Relaxed point defects in Ta5Pd16Ti7 (P4/mmm)

Each is one defect in a periodic cell, named by the atoms that it adds and removes. Nearby atoms may have rearranged, and its site needn't be the most stable one. Unless it was free, the lattice is the bulk crystal's, which may come from another functional.

One interstitial C atom (CPd64Ta20Ti28), relaxed in r2SCAN with the lattice free:
113
Lattice="6.515 -0.0047 -0.0001 6.5103 6.5103 0 -16.2765 -16.2749 41.5885" pbc="T T T"
Ta 0.004 0.001 0.025
Ta 3.26 0 0.058
Ta 6.516 3.255 0.058
Ta 3.26 3.256 0.329
Ta 1.599 1.599 1.75
Ta 4.921 1.595 1.75
Ta 4.917 4.917 1.75
Ta 8.114 4.912 1.75
Ta 0.007 -0.001 3.482
Ta 3.258 0.003 3.459
Ta 3.262 3.254 3.454
Ta 6.513 3.258 3.459
Pd 1.646 -1.64 4.859
Pd 4.879 -1.624 4.86
Pd 4.895 1.621 4.86
Pd 8.14 1.637 4.86
Pd 0.016 -0.011 6.469
Pd 3.248 0.012 6.468
Pd 3.271 3.245 6.467
Pd 6.504 3.267 6.468
Ti 1.645 -1.639 7.853
Ti 4.88 -1.617 7.853
Ti 4.902 1.614 7.853
Ti 8.133 1.636 7.853
Pd -3.218 -3.286 9.196
Pd -0.027 -3.223 9.196
Pd 0.037 -0.031 9.197
Pd 3.228 0.033 9.196
Pd 1.669 -1.663 10.791
Pd 4.856 -1.596 10.791
Pd 4.924 1.592 10.791
Pd 8.111 1.66 10.791
Ti -3.23 -3.275 12.154
Ti -0.016 -3.234 12.153
Ti 0.026 -0.02 12.152
Ti 3.239 0.021 12.153
Pd -1.573 -4.931 13.513
Pd 1.588 -4.838 13.513
Pd 1.682 -1.676 13.513
Pd 4.843 -1.582 13.513
Pd -3.202 -3.302 15.105
Pd -0.043 -3.207 15.106
Pd 0.053 -0.047 15.106
Pd 3.212 0.048 15.106
Ti -1.594 -4.911 16.466
Ti 1.609 -4.859 16.466
Ti 1.661 -1.655 16.466
Ti 4.864 -1.603 16.466
Pd -6.452 -6.563 17.829
Pd -3.303 -6.457 17.828
Pd -3.197 -3.308 17.828
Pd -0.048 -3.202 17.828
Pd -1.567 -4.938 19.419
Pd 1.582 -4.831 19.419
Pd 1.689 -1.683 19.419
Pd 4.836 -1.577 19.419
Ti -6.478 -6.537 20.779
Ti -3.278 -6.482 20.78
Ti -3.223 -3.282 20.781
Ti -0.023 -3.227 20.78
Pd -4.822 -8.193 22.141
Pd -1.673 -8.086 22.141
Pd -1.566 -4.938 22.141
Pd 1.581 -4.832 22.141
Pd -6.452 -6.563 23.732
Pd -3.303 -6.457 23.732
Pd -3.197 -3.308 23.73
Pd -0.048 -3.202 23.732
Ti -4.849 -8.166 25.093
Ti -1.646 -8.114 25.093
Ti -1.594 -4.911 25.093
Ti 1.609 -4.859 25.093
Pd -9.713 -9.813 26.452
Pd -6.553 -9.717 26.454
Pd -6.457 -6.558 26.456
Pd -3.298 -6.462 26.454
Pd -4.827 -8.188 28.046
Pd -1.668 -8.094 28.046
Pd -1.574 -4.93 28.047
Pd 1.589 -4.837 28.046
Ti -9.74 -9.785 29.411
Ti -6.526 -9.745 29.407
Ti -6.484 -6.531 29.402
Ti -3.271 -6.489 29.407
Pd -8.095 -11.431 30.769
Pd -4.911 -11.364 30.769
Pd -4.844 -8.171 30.769
Pd -1.651 -8.104 30.769
Pd -9.729 -9.797 32.35
Pd -6.536 -9.734 32.371
Pd -6.473 -6.542 32.364
Pd -3.281 -6.479 32.371
Ti -8.123 -11.403 33.708
Ti -4.884 -11.382 33.708
Ti -4.863 -8.153 33.709
Ti -1.634 -8.132 33.708
Pd -13.006 -13.03 35.087
Pd -9.771 -13.01 35.102
Pd -9.75 -9.775 35.063
Pd -6.516 -9.754 35.102
Pd -8.17 -11.355 36.723
Pd -4.837 -11.342 36.721
Pd -4.824 -8.192 36.72
Pd -1.673 -8.179 36.721
Ta -13.012 -13.023 37.842
Ta -9.762 -13.018 38.144
Ta -6.507 -9.763 38.144
Ta -9.76 -9.766 38.193
Ta -14.606 -14.605 39.913
Ta -11.427 -14.608 39.913
C -13.018 -13.018 39.865
Ta -11.431 -11.43 39.913
Ta -8.091 -11.434 39.913
